Relaxed crystal structures

CdAlSbS (R3m), relaxed in HSE06+D3:
{"group": "R3m", "cell": {"a": 4.223, "c": 20.357}, "sites": [["Cd", "3a", 0, 0, 0], ["Al", "3a", 0, 0, 0.488], ["Sb", "3a", 0, 0, 0.8654], ["S", "3a", 0, 0, 0.3764]]}

HgGaSbTe (R3m), relaxed in HSE06+D3:
{"group": "R3m", "cell": {"a": 4.375, "c": 21.94}, "sites": [["Hg", "3a", 0, 0, 0], ["Ga", "3a", 0, 0, 0.4926], ["Sb", "3a", 0, 0, 0.1232], ["Te", "3a", 0, 0, 0.6119]]}

CdAlSbSe (R3m), relaxed in HSE06+D3:
{"group": "R3m", "cell": {"a": 4.285, "c": 20.946}, "sites": [["Cd", "3a", 0, 0, 0], ["Al", "3a", 0, 0, 0.4951], ["Sb", "3a", 0, 0, 0.8691], ["Se", "3a", 0, 0, 0.3802]]}
